Relaxed structures from a DFT study of CHNH2 adsorbed on Ir(111)

They can include metastable forms and reference structures, such as a clean host or a free molecule. Learned potentials proposed many of the starting structures, and made any amorphous part.

A slab (CH3Ir96N), relaxed in rev-vdW-DF2 with the first 64 atoms held:
101
Lattice="10.9144 0 0 -5.4572 9.4522 0 0 0 27.5" pbc="T T F"
Ir 1.364 0.788 6
Ir 4.093 0.788 6
Ir 6.822 0.788 6
Ir 9.55 0.788 6
Ir 0 3.151 6
Ir 2.729 3.151 6
Ir 5.457 3.151 6
Ir 8.186 3.151 6
Ir -1.364 5.514 6
Ir 1.364 5.514 6
Ir 4.093 5.514 6
Ir 6.822 5.514 6
Ir -2.729 7.877 6
Ir 0 7.877 6
Ir 2.729 7.877 6
Ir 5.457 7.877 6
Ir 0 0 8.228
Ir 2.729 0 8.228
Ir 5.457 0 8.228
Ir 8.186 0 8.228
Ir -1.364 2.363 8.228
Ir 1.364 2.363 8.228
Ir 4.093 2.363 8.228
Ir 6.822 2.363 8.228
Ir -2.729 4.726 8.228
Ir 0 4.726 8.228
Ir 2.729 4.726 8.228
Ir 5.457 4.726 8.228
Ir -4.093 7.089 8.228
Ir -1.364 7.089 8.228
Ir 1.364 7.089 8.228
Ir 4.093 7.089 8.228
Ir 0 1.575 10.456
Ir 2.729 1.575 10.456
Ir 5.457 1.575 10.456
Ir 8.186 1.575 10.456
Ir -1.364 3.938 10.456
Ir 1.364 3.938 10.456
Ir 4.093 3.938 10.456
Ir 6.822 3.938 10.456
Ir -2.729 6.301 10.456
Ir 0 6.301 10.456
Ir 2.729 6.301 10.456
Ir 5.457 6.301 10.456
Ir -4.093 8.665 10.456
Ir -1.364 8.665 10.456
Ir 1.364 8.665 10.456
Ir 4.093 8.665 10.456
Ir 1.364 0.788 12.684
Ir 4.093 0.788 12.684
Ir 6.822 0.788 12.684
Ir 9.55 0.788 12.684
Ir 0 3.151 12.684
Ir 2.729 3.151 12.684
Ir 5.457 3.151 12.684
Ir 8.186 3.151 12.684
Ir -1.364 5.514 12.684
Ir 1.364 5.514 12.684
Ir 4.093 5.514 12.684
Ir 6.822 5.514 12.684
Ir -2.729 7.877 12.684
Ir 0 7.877 12.684
Ir 2.729 7.877 12.684
Ir 5.457 7.877 12.684
Ir 0.003 0.001 14.893
Ir -1.351 2.369 14.908
Ir 1.367 2.369 14.902
Ir 4.096 2.362 14.898
Ir 6.831 2.363 14.899
Ir -2.715 4.724 14.9
Ir 0.003 4.715 14.899
Ir 2.72 4.718 14.9
Ir 5.459 4.718 14.912
Ir -4.084 7.08 14.897
Ir -1.349 7.075 14.921
Ir 1.359 7.073 14.924
Ir 4.091 7.078 14.894
Ir -2.725 9.449 14.906
Ir 0.005 9.447 14.897
Ir 2.732 9.449 14.9
Ir 0.015 1.519 17.067
Ir 2.745 1.563 17.088
Ir 5.471 1.572 17.081
Ir 8.191 1.565 17.084
Ir 4.091 3.929 17.085
Ir 6.848 3.924 17.083
Ir -2.743 6.3 17.076
Ir 0.006 6.346 17.131
Ir 2.766 6.299 17.075
Ir 5.468 6.292 17.081
Ir -4.084 8.649 17.079
Ir 4.107 8.649 17.08
Ir -1.361 8.681 17.08
Ir 1.389 8.678 17.082
Ir -1.357 3.914 17.197
Ir 1.385 3.909 17.196
C 0.019 4.184 18.721
N 0.019 5.606 19.126
H 0.017 3.48 19.567
H -0.822 5.88 19.65
H 0.865 5.882 19.641

A slab (CH3Ir96N), relaxed in rev-vdW-DF2 with the first 64 atoms held:
101
Lattice="10.9144 0 0 -5.4572 9.4522 0 0 0 27.5" pbc="T T F"
Ir 1.364 0.788 6
Ir 4.093 0.788 6
Ir 6.822 0.788 6
Ir 9.55 0.788 6
Ir 0 3.151 6
Ir 2.729 3.151 6
Ir 5.457 3.151 6
Ir 8.186 3.151 6
Ir -1.364 5.514 6
Ir 1.364 5.514 6
Ir 4.093 5.514 6
Ir 6.822 5.514 6
Ir -2.729 7.877 6
Ir 0 7.877 6
Ir 2.729 7.877 6
Ir 5.457 7.877 6
Ir 0 0 8.228
Ir 2.729 0 8.228
Ir 5.457 0 8.228
Ir 8.186 0 8.228
Ir -1.364 2.363 8.228
Ir 1.364 2.363 8.228
Ir 4.093 2.363 8.228
Ir 6.822 2.363 8.228
Ir -2.729 4.726 8.228
Ir 0 4.726 8.228
Ir 2.729 4.726 8.228
Ir 5.457 4.726 8.228
Ir -4.093 7.089 8.228
Ir -1.364 7.089 8.228
Ir 1.364 7.089 8.228
Ir 4.093 7.089 8.228
Ir 0 1.575 10.456
Ir 2.729 1.575 10.456
Ir 5.457 1.575 10.456
Ir 8.186 1.575 10.456
Ir -1.364 3.938 10.456
Ir 1.364 3.938 10.456
Ir 4.093 3.938 10.456
Ir 6.822 3.938 10.456
Ir -2.729 6.301 10.456
Ir 0 6.301 10.456
Ir 2.729 6.301 10.456
Ir 5.457 6.301 10.456
Ir -4.093 8.665 10.456
Ir -1.364 8.665 10.456
Ir 1.364 8.665 10.456
Ir 4.093 8.665 10.456
Ir 1.364 0.788 12.684
Ir 4.093 0.788 12.684
Ir 6.822 0.788 12.684
Ir 9.55 0.788 12.684
Ir 0 3.151 12.684
Ir 2.729 3.151 12.684
Ir 5.457 3.151 12.684
Ir 8.186 3.151 12.684
Ir -1.364 5.514 12.684
Ir 1.364 5.514 12.684
Ir 4.093 5.514 12.684
Ir 6.822 5.514 12.684
Ir -2.729 7.877 12.684
Ir 0 7.877 12.684
Ir 2.729 7.877 12.684
Ir 5.457 7.877 12.684
Ir 1.367 2.356 14.901
Ir 4.097 2.361 14.899
Ir 6.829 2.356 14.907
Ir 9.555 2.352 14.9
Ir -2.724 4.724 14.9
Ir 0.005 4.723 14.899
Ir 2.737 4.727 14.898
Ir 5.459 4.731 14.905
Ir -1.36 7.087 14.9
Ir 1.377 7.09 14.899
Ir 4.097 7.103 14.917
Ir 6.819 7.091 14.899
Ir -2.73 9.449 14.903
Ir 0.009 9.45 14.902
Ir 2.743 9.443 14.914
Ir 5.447 9.44 14.921
Ir 0.018 1.587 17.075
Ir 2.743 1.569 17.082
Ir 5.466 1.57 17.084
Ir 8.193 1.586 17.083
Ir -1.351 3.934 17.081
Ir 1.378 3.93 17.087
Ir 4.106 3.929 17.082
Ir 6.836 3.93 17.083
Ir -2.716 6.294 17.084
Ir 0.011 6.292 17.083
Ir 2.727 6.28 17.074
Ir 5.481 6.277 17.082
Ir -4.058 8.656 17.08
Ir -1.351 8.657 17.083
Ir 1.355 8.653 17.077
Ir 4.108 8.657 17.289
C 4.117 8.671 19.23
H 2.598 7.388 19.679
H 4.848 9.293 19.767
N 3.327 8.003 20.054
H 3.419 8.079 21.065
